Relaxed surfaces of Ni11Pt2B12 (C2/m)

Miller indices refer to the conventional cell with roughly a = 9.6 Å, b = 2.9 Å, c = 30.1 Å, beta = 92.4°. A slab's termination, or an adsorbate's site, needn't be the most stable one. Unless it was free, the lattice is the bulk crystal's, which may come from another functional.

A (001) slab (24 B, 22 Ni and 4 Pt atoms), relaxed in r2SCAN:
50
Lattice="2.9337 0 0 -1.4668 4.7806 0 0 0 42.7246" pbc="T T F"
Pt 0 4.221 7.348
Pt 0 1.634 7.722
B 1.467 2.992 8.398
B 1.467 4.748 8.999
Ni 1.467 1.444 9.957
Ni 0 3.577 10.078
B 0 0.153 10.802
B 0 1.882 11.363
Ni 1.467 3.284 12.156
Ni 1.467 0.633 12.339
B 0 2.047 13.13
B 0 3.771 13.644
Ni 0 0.401 14.426
Ni 1.467 2.537 14.62
B 0 3.948 15.411
B 1.467 0.89 15.921
Ni 0 2.303 16.709
Ni 1.467 4.436 16.903
B 1.467 1.067 17.686
B 1.467 2.791 18.199
Ni 0 4.202 18.991
Ni 0 1.556 19.178
B 1.467 2.968 19.966
B 1.467 4.692 20.479
Ni 1.467 1.323 21.268
Ni 0 3.458 21.456
B 0 0.089 22.245
B 0 1.813 22.759
Ni 1.467 3.224 23.547
Ni 1.467 0.578 23.734
B 0 1.99 24.526
B 0 3.713 25.039
Ni 0 0.345 25.822
Ni 1.467 2.478 26.016
B 0 3.891 26.804
B 1.467 0.832 27.314
Ni 0 2.244 28.105
Ni 1.467 4.38 28.299
B 1.467 1.009 29.08
B 1.467 2.734 29.594
Ni 0 4.148 30.385
Ni 0 1.496 30.569
B 1.467 2.898 31.362
B 1.467 4.628 31.922
Ni 1.467 1.204 32.646
Ni 0 3.337 32.768
B 0 0.033 33.725
B 0 1.789 34.327
Pt 1.467 3.147 35.002
Pt 1.467 0.56 35.376

A (001) slab with H added as an adsorbate (72 B, 1 H, 66 Ni and 12 Pt atoms), relaxed in r2SCAN with the first 75 atoms held:
151
Lattice="-4.4005 4.7806 0 -4.4005 -4.7806 0 0 0 42.7246" pbc="T T F"
Pt -7.334 -0.56 6.098
Pt -4.401 -0.56 6.098
Pt -1.467 -0.56 6.098
Pt -4.401 -3.147 6.472
Pt -5.867 1.634 6.472
Pt -2.934 1.634 6.472
B -5.867 -1.789 7.148
B -2.934 -1.789 7.148
B -4.401 2.992 7.148
B -5.867 -0.033 7.749
B -2.934 -0.033 7.749
B -4.401 4.748 7.749
Ni -7.334 1.444 8.707
Ni -4.401 1.444 8.707
Ni -1.467 1.444 8.707
Ni -7.334 -1.204 8.828
Ni -4.401 -1.204 8.828
Ni -1.467 -1.204 8.828
B -4.401 -4.628 9.552
B -5.867 0.153 9.552
B -2.934 0.153 9.552
B -4.401 -2.898 10.113
B -5.867 1.882 10.113
B -2.934 1.882 10.113
Ni -5.867 -1.496 10.906
Ni -2.934 -1.496 10.906
Ni -4.401 3.284 10.906
Ni -7.334 0.633 11.089
Ni -4.401 0.633 11.089
Ni -1.467 0.633 11.089
B -4.401 -2.734 11.88
B -5.867 2.047 11.88
B -2.934 2.047 11.88
B -7.334 -1.009 12.394
B -4.401 -1.009 12.394
B -1.467 -1.009 12.394
Ni -4.401 -4.38 13.176
Ni -5.867 0.401 13.176
Ni -2.934 0.401 13.176
Ni -5.867 -2.244 13.37
Ni -2.934 -2.244 13.37
Ni -4.401 2.537 13.37
B -7.334 -0.832 14.161
B -4.401 -0.832 14.161
B -1.467 -0.832 14.161
B -7.334 0.89 14.671
B -4.401 0.89 14.671
B -1.467 0.89 14.671
Ni -4.401 -2.478 15.459
Ni -5.867 2.303 15.459
Ni -2.934 2.303 15.459
Ni -5.867 -0.345 15.653
Ni -2.934 -0.345 15.653
Ni -4.401 4.436 15.653
B -7.334 1.067 16.436
B -4.401 1.067 16.436
B -1.467 1.067 16.436
B -5.867 -1.99 16.949
B -2.934 -1.99 16.949
B -4.401 2.791 16.949
Ni -7.334 -0.578 17.741
Ni -4.401 -0.578 17.741
Ni -1.467 -0.578 17.741
Ni -4.401 -3.224 17.928
Ni -5.867 1.556 17.928
Ni -2.934 1.556 17.928
B -5.867 -1.813 18.716
B -2.934 -1.813 18.716
B -4.401 2.968 18.716
B -5.867 -0.089 19.229
B -2.934 -0.089 19.229
B -4.401 4.692 19.229
Ni -7.334 1.323 20.018
Ni -4.401 1.323 20.018
Ni -1.467 1.323 20.018
Ni -7.334 -1.325 20.204
Ni -4.401 -1.325 20.205
Ni -1.467 -1.325 20.205
B -4.401 -4.694 20.994
B -5.867 0.087 20.994
B -2.934 0.086 20.994
B -4.401 -2.968 21.505
B -5.867 1.813 21.505
B -2.934 1.812 21.505
Ni -5.867 -1.556 22.292
Ni -2.934 -1.556 22.294
Ni -4.401 3.224 22.292
Ni -7.334 0.576 22.481
Ni -4.401 0.575 22.482
Ni -1.466 0.575 22.482
B -4.401 -2.794 23.271
B -5.867 1.987 23.271
B -2.934 1.987 23.271
B -7.334 -1.069 23.782
B -4.401 -1.068 23.781
B -1.467 -1.068 23.781
Ni -4.401 -4.437 24.565
Ni -5.867 0.343 24.565
Ni -2.934 0.344 24.565
Ni -5.866 -2.306 24.761
Ni -2.934 -2.306 24.759
Ni -4.402 2.475 24.761
B -7.334 -0.893 25.546
B -4.4 -0.894 25.548
B -1.467 -0.894 25.548
B -7.334 0.83 26.057
B -4.402 0.831 26.054
B -1.465 0.831 26.054
Ni -4.399 -2.54 26.847
Ni -5.869 2.241 26.847
Ni -2.934 2.244 26.842
Ni -5.866 -0.405 27.039
Ni -2.934 -0.403 27.04
Ni -4.402 4.376 27.039
B -7.334 1.005 27.827
B -4.403 1.007 27.82
B -1.464 1.007 27.82
B -2.934 -2.052 28.338
B -5.864 -2.048 28.333
B -4.404 2.733 28.333
Ni -7.334 -0.63 29.116
Ni -4.397 -0.639 29.123
Ni -1.471 -0.639 29.123
Ni -4.4 -3.286 29.328
Ni -5.868 1.494 29.328
Ni -2.934 1.491 29.279
B -5.865 -1.882 30.099
B -2.934 -1.889 30.103
B -4.403 2.899 30.099
B -5.851 -0.151 30.649
B -4.417 4.629 30.649
B -2.934 -0.158 30.665
Ni -4.341 1.205 31.368
Ni -1.526 1.205 31.368
Ni -7.334 -1.414 31.481
Ni -4.38 -1.441 31.526
Ni -1.487 -1.441 31.526
Ni -7.334 1.2 31.456
B -4.433 -4.737 32.422
B -5.835 0.044 32.422
B -2.934 0.013 32.526
B -2.934 1.786 33.027
B -4.339 -3.062 33.13
B -5.929 1.718 33.13
Pt -5.906 -1.603 33.687
Pt -4.362 3.178 33.687
Pt -2.934 -1.681 33.801
Pt -4.409 0.568 34.109
Pt -1.458 0.568 34.109
Pt -7.334 0.568 34.493
H -2.934 -2.763 35.358

A (001) slab with H added as an adsorbate (72 B, 1 H, 66 Ni and 12 Pt atoms), relaxed in r2SCAN with the first 75 atoms held:
151
Lattice="-4.4005 4.7806 0 -4.4005 -4.7806 0 0 0 42.7246" pbc="T T F"
Pt -7.334 -0.56 6.098
Pt -4.401 -0.56 6.098
Pt -1.467 -0.56 6.098
Pt -4.401 -3.147 6.472
Pt -5.867 1.634 6.472
Pt -2.934 1.634 6.472
B -5.867 -1.789 7.148
B -2.934 -1.789 7.148
B -4.401 2.992 7.148
B -5.867 -0.033 7.749
B -2.934 -0.033 7.749
B -4.401 4.748 7.749
Ni -7.334 1.444 8.707
Ni -4.401 1.444 8.707
Ni -1.467 1.444 8.707
Ni -7.334 -1.204 8.828
Ni -4.401 -1.204 8.828
Ni -1.467 -1.204 8.828
B -4.401 -4.628 9.552
B -5.867 0.153 9.552
B -2.934 0.153 9.552
B -4.401 -2.898 10.113
B -5.867 1.882 10.113
B -2.934 1.882 10.113
Ni -5.867 -1.496 10.906
Ni -2.934 -1.496 10.906
Ni -4.401 3.284 10.906
Ni -7.334 0.633 11.089
Ni -4.401 0.633 11.089
Ni -1.467 0.633 11.089
B -4.401 -2.734 11.88
B -5.867 2.047 11.88
B -2.934 2.047 11.88
B -7.334 -1.009 12.394
B -4.401 -1.009 12.394
B -1.467 -1.009 12.394
Ni -4.401 -4.38 13.176
Ni -5.867 0.401 13.176
Ni -2.934 0.401 13.176
Ni -5.867 -2.244 13.37
Ni -2.934 -2.244 13.37
Ni -4.401 2.537 13.37
B -7.334 -0.832 14.161
B -4.401 -0.832 14.161
B -1.467 -0.832 14.161
B -7.334 0.89 14.671
B -4.401 0.89 14.671
B -1.467 0.89 14.671
Ni -4.401 -2.478 15.459
Ni -5.867 2.303 15.459
Ni -2.934 2.303 15.459
Ni -5.867 -0.345 15.653
Ni -2.934 -0.345 15.653
Ni -4.401 4.436 15.653
B -7.334 1.067 16.436
B -4.401 1.067 16.436
B -1.467 1.067 16.436
B -5.867 -1.99 16.949
B -2.934 -1.99 16.949
B -4.401 2.791 16.949
Ni -7.334 -0.578 17.741
Ni -4.401 -0.578 17.741
Ni -1.467 -0.578 17.741
Ni -4.401 -3.224 17.928
Ni -5.867 1.556 17.928
Ni -2.934 1.556 17.928
B -5.867 -1.813 18.716
B -2.934 -1.813 18.716
B -4.401 2.968 18.716
B -5.867 -0.089 19.229
B -2.934 -0.089 19.229
B -4.401 4.692 19.229
Ni -7.334 1.323 20.018
Ni -4.401 1.323 20.018
Ni -1.467 1.323 20.018
Ni -7.334 -1.327 20.205
Ni -4.401 -1.327 20.205
Ni -1.467 -1.327 20.205
B -4.401 -4.697 20.994
B -5.867 0.083 20.994
B -2.934 0.083 20.994
B -4.401 -2.972 21.504
B -5.867 1.808 21.505
B -2.934 1.808 21.505
Ni -5.868 -1.562 22.293
Ni -2.933 -1.562 22.293
Ni -4.401 3.218 22.292
Ni -7.334 0.57 22.481
Ni -4.401 0.568 22.482
Ni -1.467 0.57 22.481
B -4.401 -2.801 23.269
B -5.867 1.979 23.27
B -2.935 1.979 23.27
B -7.335 -1.077 23.781
B -4.401 -1.077 23.78
B -1.466 -1.077 23.781
Ni -4.401 -4.448 24.564
Ni -5.867 0.333 24.566
Ni -2.934 0.333 24.566
Ni -5.868 -2.317 24.757
Ni -2.934 -2.317 24.757
Ni -4.401 2.463 24.759
B -7.334 -0.906 25.546
B -4.401 -0.907 25.545
B -1.467 -0.906 25.546
B -7.335 0.817 26.056
B -4.401 0.817 26.054
B -1.466 0.817 26.056
Ni -4.401 -2.555 26.841
Ni -5.869 2.226 26.846
Ni -2.933 2.226 26.846
Ni -5.866 -0.419 27.036
Ni -2.935 -0.419 27.036
Ni -4.401 4.358 27.034
B -7.336 0.989 27.825
B -4.401 0.99 27.822
B -1.466 0.989 27.825
B -5.864 -2.069 28.332
B -2.937 -2.069 28.332
B -4.401 2.714 28.325
Ni -7.335 -0.652 29.11
Ni -4.401 -0.653 29.116
Ni -1.467 -0.652 29.11
Ni -4.401 -3.31 29.325
Ni -5.867 1.476 29.322
Ni -2.935 1.476 29.322
B -5.863 -1.901 30.092
B -2.938 -1.901 30.092
B -4.401 2.871 30.092
B -4.401 4.604 30.63
B -5.86 -0.169 30.661
B -2.942 -0.169 30.661
Ni -7.332 1.181 31.444
Ni -4.401 1.169 31.426
Ni -1.47 1.181 31.444
Ni -4.401 -1.46 31.496
Ni -7.325 -1.447 31.472
Ni -1.476 -1.447 31.472
B -4.401 4.759 32.417
B -5.866 -0.008 32.476
B -2.935 -0.008 32.476
B -4.401 -3.05 33.019
B -5.883 1.641 33.165
B -2.918 1.641 33.165
Pt -4.401 3.041 33.612
Pt -5.88 -1.702 33.684
Pt -2.921 -1.702 33.684
Pt -7.415 0.478 34.26
Pt -4.401 0.463 34.264
Pt -1.386 0.478 34.26
H -4.401 -4.284 35.399

A (001) slab with H added as an adsorbate (72 B, 1 H, 66 Ni and 12 Pt atoms), relaxed in r2SCAN with the first 75 atoms held:
151
Lattice="-4.4005 4.7806 0 -4.4005 -4.7806 0 0 0 42.7246" pbc="T T F"
Pt -7.334 -0.56 6.098
Pt -4.401 -0.56 6.098
Pt -1.467 -0.56 6.098
Pt -4.401 -3.147 6.472
Pt -5.867 1.634 6.472
Pt -2.934 1.634 6.472
B -5.867 -1.789 7.148
B -2.934 -1.789 7.148
B -4.401 2.992 7.148
B -5.867 -0.033 7.749
B -2.934 -0.033 7.749
B -4.401 4.748 7.749
Ni -7.334 1.444 8.707
Ni -4.401 1.444 8.707
Ni -1.467 1.444 8.707
Ni -7.334 -1.204 8.828
Ni -4.401 -1.204 8.828
Ni -1.467 -1.204 8.828
B -4.401 -4.628 9.552
B -5.867 0.153 9.552
B -2.934 0.153 9.552
B -4.401 -2.898 10.113
B -5.867 1.882 10.113
B -2.934 1.882 10.113
Ni -5.867 -1.496 10.906
Ni -2.934 -1.496 10.906
Ni -4.401 3.284 10.906
Ni -7.334 0.633 11.089
Ni -4.401 0.633 11.089
Ni -1.467 0.633 11.089
B -4.401 -2.734 11.88
B -5.867 2.047 11.88
B -2.934 2.047 11.88
B -7.334 -1.009 12.394
B -4.401 -1.009 12.394
B -1.467 -1.009 12.394
Ni -4.401 -4.38 13.176
Ni -5.867 0.401 13.176
Ni -2.934 0.401 13.176
Ni -5.867 -2.244 13.37
Ni -2.934 -2.244 13.37
Ni -4.401 2.537 13.37
B -7.334 -0.832 14.161
B -4.401 -0.832 14.161
B -1.467 -0.832 14.161
B -7.334 0.89 14.671
B -4.401 0.89 14.671
B -1.467 0.89 14.671
Ni -4.401 -2.478 15.459
Ni -5.867 2.303 15.459
Ni -2.934 2.303 15.459
Ni -5.867 -0.345 15.653
Ni -2.934 -0.345 15.653
Ni -4.401 4.436 15.653
B -7.334 1.067 16.436
B -4.401 1.067 16.436
B -1.467 1.067 16.436
B -5.867 -1.99 16.949
B -2.934 -1.99 16.949
B -4.401 2.791 16.949
Ni -7.334 -0.578 17.741
Ni -4.401 -0.578 17.741
Ni -1.467 -0.578 17.741
Ni -4.401 -3.224 17.928
Ni -5.867 1.556 17.928
Ni -2.934 1.556 17.928
B -5.867 -1.813 18.716
B -2.934 -1.813 18.716
B -4.401 2.968 18.716
B -5.867 -0.089 19.229
B -2.934 -0.089 19.229
B -4.401 4.692 19.229
Ni -7.334 1.323 20.018
Ni -4.401 1.323 20.018
Ni -1.467 1.323 20.018
Ni -7.334 -1.326 20.205
Ni -4.401 -1.326 20.205
Ni -1.467 -1.326 20.205
B -4.401 -4.696 20.995
B -5.867 0.085 20.995
B -2.934 0.085 20.995
B -4.401 -2.971 21.505
B -5.867 1.81 21.505
B -2.934 1.81 21.507
Ni -5.868 -1.56 22.292
Ni -2.934 -1.559 22.295
Ni -4.4 3.221 22.292
Ni -7.334 0.573 22.484
Ni -4.401 0.571 22.484
Ni -1.466 0.571 22.484
B -4.401 -2.797 23.27
B -5.867 1.983 23.27
B -2.934 1.983 23.273
B -7.334 -1.074 23.784
B -4.401 -1.072 23.782
B -1.466 -1.072 23.782
Ni -4.4 -4.442 24.568
Ni -5.868 0.339 24.568
Ni -2.934 0.338 24.569
Ni -5.866 -2.312 24.762
Ni -2.934 -2.311 24.759
Ni -4.402 2.468 24.762
B -7.334 -0.9 25.548
B -4.401 -0.9 25.548
B -1.466 -0.9 25.548
B -7.334 0.823 26.063
B -4.403 0.825 26.056
B -1.464 0.825 26.056
Ni -4.397 -2.547 26.845
Ni -5.87 2.234 26.845
Ni -2.933 2.235 26.849
Ni -5.866 -0.415 27.038
Ni -2.933 -0.407 27.04
Ni -4.401 4.366 27.038
B -7.334 0.996 27.835
B -4.408 1 27.825
B -1.459 1 27.825
B -5.858 -2.059 28.334
B -2.933 -2.059 28.339
B -4.409 2.722 28.334
Ni -7.334 -0.646 29.123
Ni -4.402 -0.641 29.118
Ni -1.465 -0.641 29.118
Ni -4.387 -3.3 29.338
Ni -5.881 1.48 29.338
Ni -2.933 1.485 29.293
B -5.865 -1.893 30.099
B -2.933 -1.897 30.101
B -4.403 2.888 30.099
B -5.852 -0.166 30.652
B -2.933 -0.167 30.664
B -4.415 4.615 30.652
Ni -4.367 1.195 31.379
Ni -1.5 1.195 31.379
Ni -4.385 -1.461 31.501
Ni -1.482 -1.461 31.501
Ni -7.334 -1.443 31.493
Ni -7.334 1.188 31.535
B -5.838 0.029 32.427
B -0.028 0.03 32.427
B -2.933 0.015 32.497
B -4.38 -3.028 33.089
B -5.886 1.753 33.088
B -2.933 1.778 33.068
Pt -5.869 -1.635 33.694
Pt -4.398 3.146 33.695
Pt -2.933 -1.65 33.765
Pt -4.404 0.552 34.12
Pt -1.463 0.552 34.121
Pt -7.333 0.553 34.278
H -7.331 0.493 35.845

A (001) slab with S added as an adsorbate (72 B, 66 Ni, 12 Pt and 1 S atoms), relaxed in r2SCAN with the first 75 atoms held:
151
Lattice="-4.4005 4.7806 0 -4.4005 -4.7806 0 0 0 42.7246" pbc="T T F"
Pt -7.334 -0.56 6.098
Pt -4.401 -0.56 6.098
Pt -1.467 -0.56 6.098
Pt -4.401 -3.147 6.472
Pt -5.867 1.634 6.472
Pt -2.934 1.634 6.472
B -5.867 -1.789 7.148
B -2.934 -1.789 7.148
B -4.401 2.992 7.148
B -5.867 -0.033 7.749
B -2.934 -0.033 7.749
B -4.401 4.748 7.749
Ni -7.334 1.444 8.707
Ni -4.401 1.444 8.707
Ni -1.467 1.444 8.707
Ni -7.334 -1.204 8.828
Ni -4.401 -1.204 8.828
Ni -1.467 -1.204 8.828
B -4.401 -4.628 9.552
B -5.867 0.153 9.552
B -2.934 0.153 9.552
B -4.401 -2.898 10.113
B -5.867 1.882 10.113
B -2.934 1.882 10.113
Ni -5.867 -1.496 10.906
Ni -2.934 -1.496 10.906
Ni -4.401 3.284 10.906
Ni -7.334 0.633 11.089
Ni -4.401 0.633 11.089
Ni -1.467 0.633 11.089
B -4.401 -2.734 11.88
B -5.867 2.047 11.88
B -2.934 2.047 11.88
B -7.334 -1.009 12.394
B -4.401 -1.009 12.394
B -1.467 -1.009 12.394
Ni -4.401 -4.38 13.176
Ni -5.867 0.401 13.176
Ni -2.934 0.401 13.176
Ni -5.867 -2.244 13.37
Ni -2.934 -2.244 13.37
Ni -4.401 2.537 13.37
B -7.334 -0.832 14.161
B -4.401 -0.832 14.161
B -1.467 -0.832 14.161
B -7.334 0.89 14.671
B -4.401 0.89 14.671
B -1.467 0.89 14.671
Ni -4.401 -2.478 15.459
Ni -5.867 2.303 15.459
Ni -2.934 2.303 15.459
Ni -5.867 -0.345 15.653
Ni -2.934 -0.345 15.653
Ni -4.401 4.436 15.653
B -7.334 1.067 16.436
B -4.401 1.067 16.436
B -1.467 1.067 16.436
B -5.867 -1.99 16.949
B -2.934 -1.99 16.949
B -4.401 2.791 16.949
Ni -7.334 -0.578 17.741
Ni -4.401 -0.578 17.741
Ni -1.467 -0.578 17.741
Ni -4.401 -3.224 17.928
Ni -5.867 1.556 17.928
Ni -2.934 1.556 17.928
B -5.867 -1.813 18.716
B -2.934 -1.813 18.716
B -4.401 2.968 18.716
B -5.867 -0.089 19.229
B -2.934 -0.089 19.229
B -4.401 4.692 19.229
Ni -7.334 1.323 20.018
Ni -4.401 1.323 20.018
Ni -1.467 1.323 20.018
Ni -7.334 -1.326 20.205
Ni -4.401 -1.326 20.205
Ni -1.467 -1.326 20.205
B -4.401 -4.695 20.994
B -5.868 0.086 20.994
B -2.934 0.086 20.994
B -4.401 -2.969 21.504
B -5.867 1.811 21.505
B -2.934 1.811 21.505
Ni -5.868 -1.557 22.293
Ni -2.933 -1.557 22.293
Ni -4.401 3.223 22.293
Ni -7.334 0.574 22.482
Ni -4.401 0.573 22.481
Ni -1.467 0.574 22.482
B -4.401 -2.795 23.27
B -5.868 1.985 23.272
B -2.933 1.985 23.272
B -7.334 -1.07 23.782
B -4.401 -1.07 23.782
B -1.467 -1.07 23.782
Ni -4.401 -4.44 24.566
Ni -5.868 0.341 24.566
Ni -2.933 0.341 24.566
Ni -5.866 -2.309 24.761
Ni -2.935 -2.309 24.761
Ni -4.401 2.472 24.76
B -7.335 -0.896 25.549
B -4.401 -0.898 25.549
B -1.466 -0.896 25.549
B -7.337 0.828 26.059
B -4.401 0.827 26.053
B -1.464 0.828 26.059
Ni -5.867 2.238 26.844
Ni -2.934 2.238 26.844
Ni -4.401 -2.542 26.853
Ni -5.869 -0.407 27.039
Ni -2.932 -0.407 27.039
Ni -4.401 4.373 27.037
B -7.334 1.008 27.828
B -4.401 0.999 27.82
B -1.467 1.008 27.828
B -5.872 -2.052 28.342
B -2.929 -2.052 28.342
B -4.401 2.729 28.326
Ni -7.33 -0.635 29.122
Ni -4.401 -0.644 29.116
Ni -1.471 -0.635 29.122
Ni -4.401 -3.277 29.34
Ni -5.852 1.489 29.306
Ni -2.949 1.489 29.306
B -5.881 -1.883 30.108
B -2.92 -1.883 30.108
B -4.401 2.898 30.085
B -4.401 4.648 30.617
B -5.862 -0.155 30.681
B -2.939 -0.155 30.681
Ni -7.247 1.203 31.419
Ni -4.401 1.221 31.409
Ni -1.554 1.203 31.419
Ni -7.371 -1.396 31.529
Ni -4.401 -1.407 31.489
Ni -1.43 -1.396 31.529
B -4.401 -4.735 32.366
B -5.857 -0.002 32.521
B -2.944 -0.002 32.521
B -4.401 -3.233 33.109
B -5.839 1.725 33.094
B -2.962 1.725 33.094
Pt -5.822 -1.81 33.644
Pt -2.979 -1.81 33.644
Pt -4.401 3.217 33.753
Pt -4.401 0.506 34.189
Pt -7.041 0.444 34.558
Pt -1.76 0.444 34.558
S -4.401 4.607 35.846

A (001) slab (72 B, 66 Ni and 12 Pt atoms), relaxed in r2SCAN with the first 75 atoms held:
150
Lattice="-4.4005 4.7806 0 -4.4005 -4.7806 0 0 0 42.7246" pbc="T T F"
Pt -7.334 -0.56 6.098
Pt -4.401 -0.56 6.098
Pt -1.467 -0.56 6.098
Pt -4.401 -3.147 6.472
Pt -5.867 1.634 6.472
Pt -2.934 1.634 6.472
B -5.867 -1.789 7.148
B -2.934 -1.789 7.148
B -4.401 2.992 7.148
B -5.867 -0.033 7.749
B -2.934 -0.033 7.749
B -4.401 4.748 7.749
Ni -7.334 1.444 8.707
Ni -4.401 1.444 8.707
Ni -1.467 1.444 8.707
Ni -7.334 -1.204 8.828
Ni -4.401 -1.204 8.828
Ni -1.467 -1.204 8.828
B -4.401 -4.628 9.552
B -5.867 0.153 9.552
B -2.934 0.153 9.552
B -4.401 -2.898 10.113
B -5.867 1.882 10.113
B -2.934 1.882 10.113
Ni -5.867 -1.496 10.906
Ni -2.934 -1.496 10.906
Ni -4.401 3.284 10.906
Ni -7.334 0.633 11.089
Ni -4.401 0.633 11.089
Ni -1.467 0.633 11.089
B -4.401 -2.734 11.88
B -5.867 2.047 11.88
B -2.934 2.047 11.88
B -7.334 -1.009 12.394
B -4.401 -1.009 12.394
B -1.467 -1.009 12.394
Ni -4.401 -4.38 13.176
Ni -5.867 0.401 13.176
Ni -2.934 0.401 13.176
Ni -5.867 -2.244 13.37
Ni -2.934 -2.244 13.37
Ni -4.401 2.537 13.37
B -7.334 -0.832 14.161
B -4.401 -0.832 14.161
B -1.467 -0.832 14.161
B -7.334 0.89 14.671
B -4.401 0.89 14.671
B -1.467 0.89 14.671
Ni -4.401 -2.478 15.459
Ni -5.867 2.303 15.459
Ni -2.934 2.303 15.459
Ni -5.867 -0.345 15.653
Ni -2.934 -0.345 15.653
Ni -4.401 4.436 15.653
B -7.334 1.067 16.436
B -4.401 1.067 16.436
B -1.467 1.067 16.436
B -5.867 -1.99 16.949
B -2.934 -1.99 16.949
B -4.401 2.791 16.949
Ni -7.334 -0.578 17.741
Ni -4.401 -0.578 17.741
Ni -1.467 -0.578 17.741
Ni -4.401 -3.224 17.928
Ni -5.867 1.556 17.928
Ni -2.934 1.556 17.928
B -5.867 -1.813 18.716
B -2.934 -1.813 18.716
B -4.401 2.968 18.716
B -5.867 -0.089 19.229
B -2.934 -0.089 19.229
B -4.401 4.692 19.229
Ni -7.334 1.323 20.018
Ni -4.401 1.323 20.018
Ni -1.467 1.323 20.018
Ni -7.334 -1.326 20.205
Ni -4.401 -1.326 20.205
Ni -1.467 -1.326 20.205
B -4.401 -4.695 20.994
B -5.867 0.086 20.994
B -2.934 0.086 20.994
B -4.401 -2.969 21.505
B -5.867 1.812 21.505
B -2.934 1.812 21.505
Ni -5.867 -1.558 22.293
Ni -2.934 -1.558 22.293
Ni -4.401 3.223 22.293
Ni -7.334 0.574 22.481
Ni -4.401 0.574 22.481
Ni -1.467 0.574 22.481
B -4.401 -2.795 23.271
B -5.867 1.985 23.271
B -2.934 1.985 23.271
B -7.334 -1.07 23.782
B -4.401 -1.07 23.782
B -1.467 -1.07 23.782
Ni -4.401 -4.44 24.565
Ni -5.867 0.341 24.565
Ni -2.934 0.341 24.565
Ni -5.867 -2.309 24.76
Ni -2.934 -2.309 24.76
Ni -4.401 2.472 24.76
B -7.334 -0.896 25.547
B -4.401 -0.896 25.547
B -1.467 -0.896 25.547
B -7.334 0.828 26.055
B -4.401 0.828 26.055
B -1.467 0.828 26.055
Ni -4.401 -2.541 26.845
Ni -5.867 2.239 26.845
Ni -2.934 2.239 26.845
Ni -5.867 -0.407 27.041
Ni -2.934 -0.407 27.041
Ni -4.401 4.374 27.041
B -7.334 1.004 27.822
B -4.401 1.003 27.821
B -1.467 1.004 27.822
B -5.867 -2.052 28.333
B -2.934 -2.052 28.333
B -4.401 2.728 28.333
Ni -7.334 -0.638 29.126
Ni -4.401 -0.638 29.125
Ni -1.467 -0.638 29.126
Ni -4.401 -3.292 29.31
Ni -5.867 1.488 29.309
Ni -2.934 1.488 29.309
B -5.868 -1.89 30.1
B -2.933 -1.89 30.1
B -4.401 2.89 30.1
B -5.868 -0.16 30.66
B -2.933 -0.16 30.66
B -4.401 4.621 30.66
Ni -7.334 1.197 31.388
Ni -4.401 1.196 31.387
Ni -1.467 1.197 31.388
Ni -7.335 -1.452 31.506
Ni -4.401 -1.452 31.506
Ni -1.466 -1.452 31.506
B -4.401 -4.758 32.466
B -5.868 0.023 32.464
B -2.933 0.023 32.464
B -4.401 -2.999 33.063
B -5.867 1.78 33.064
B -2.934 1.78 33.064
Pt -5.869 -1.644 33.741
Pt -2.932 -1.644 33.741
Pt -4.401 3.136 33.745
Pt -4.401 0.549 34.112
Pt -7.336 0.551 34.112
Pt -1.465 0.551 34.112
